Relaxed structures: MgBr2 on BiClTe

In the stack, the two sheets are strained by up to about 3% to share a cell.

The stack (Bi7Br18Cl7Mg9Te7), relaxed in r2SCAN+rVV10:
48
Lattice="11.3553 0 0 5.6777 9.834 0 0 0 24.0946" pbc="T T F"
Cl 4.877 0.939 7.024
Cl 12.175 2.343 7.025
Cl 8.122 3.748 7.023
Cl 4.066 5.153 7.021
Cl 11.367 6.559 7.028
Cl 7.311 7.965 7.024
Cl 14.612 9.368 7.025
Bi 0.01 0.002 8.626
Bi 7.313 1.411 8.621
Bi 3.256 2.812 8.622
Bi 10.554 4.214 8.622
Bi 6.497 5.621 8.62
Bi 13.803 7.025 8.618
Bi 9.741 8.434 8.619
Te 2.446 0.479 10.372
Te 9.744 1.873 10.376
Te 5.691 3.282 10.376
Te 12.983 4.679 10.366
Te 8.925 6.095 10.363
Te 4.881 7.491 10.374
Te 12.184 8.899 10.354
Br 4.09 2.353 14.06
Br 7.876 2.356 14.059
Br 11.67 2.355 14.057
Br 5.989 5.632 14.056
Br 9.783 5.628 14.08
Br 13.563 5.644 14.076
Br 7.877 8.9 14.067
Br 11.655 8.91 14.092
Br 15.445 8.919 14.063
Mg 0.287 0.165 15.589
Mg 4.071 0.165 15.592
Mg 7.857 0.165 15.591
Mg 2.179 3.442 15.588
Mg 5.964 3.442 15.587
Mg 9.75 3.442 15.588
Mg 4.072 6.721 15.588
Mg 7.857 6.72 15.589
Mg 11.641 6.72 15.6
Br 2.201 1.262 17.106
Br 5.987 1.265 17.108
Br 9.772 1.264 17.106
Br 4.095 4.54 17.106
Br 7.878 4.54 17.106
Br 11.666 4.538 17.109
Br 5.985 7.818 17.106
Br 9.769 7.818 17.111
Br 13.559 7.82 17.11
